Relaxed crystal structures

CaLa2H8 (Immm), relaxed in r2SCAN:
{"group": "Immm", "cell": {"a": 4.007, "b": 5.33, "c": 11.939}, "sites": [["Ca", "2a", 0, 0, 0], ["La", "4i", 0, 0, 0.324], ["H", "4h", 0, 0.2335, 0.5], ["H", "4j", 0.5, 0, 0.1905], ["H", "8l", 0, 0.2639, 0.1486]]}

NaSrYH6 (P3), relaxed in r2SCAN:
{"group": "P3", "cell": {"a": 6.008, "c": 3.6}, "sites": [["Na", "1a", 0, 0, 0], ["Sr", "1b", "1/3", "2/3", 0.1901], ["Y", "1c", "2/3", "1/3", 0.6775], ["H", "3d", 0.0528, 0.6781, 0.6863], ["H", "3d", 0.4196, 0.1148, 0.176]]}

CsCaH3 (Pm-3m), relaxed in r2SCANh:
{"group": "Pm-3m", "cell": {"a": 4.603}, "sites": [["Cs", "1a", 0, 0, 0], ["Ca", "1b", 0.5, 0.5, 0.5], ["H", "3c", 0, 0.5, 0.5]]}

NaSrYH6 (P-6), relaxed in r2SCAN:
{"group": "P-6", "cell": {"a": 6.007, "c": 3.572}, "sites": [["Na", "1a", 0, 0, 0], ["Sr", "1c", "1/3", "2/3", 0], ["Y", "1f", "2/3", "1/3", 0.5], ["H", "3k", 0.0519, 0.6885, 0.5], ["H", "3j", 0.4258, 0.1123, 0]]}
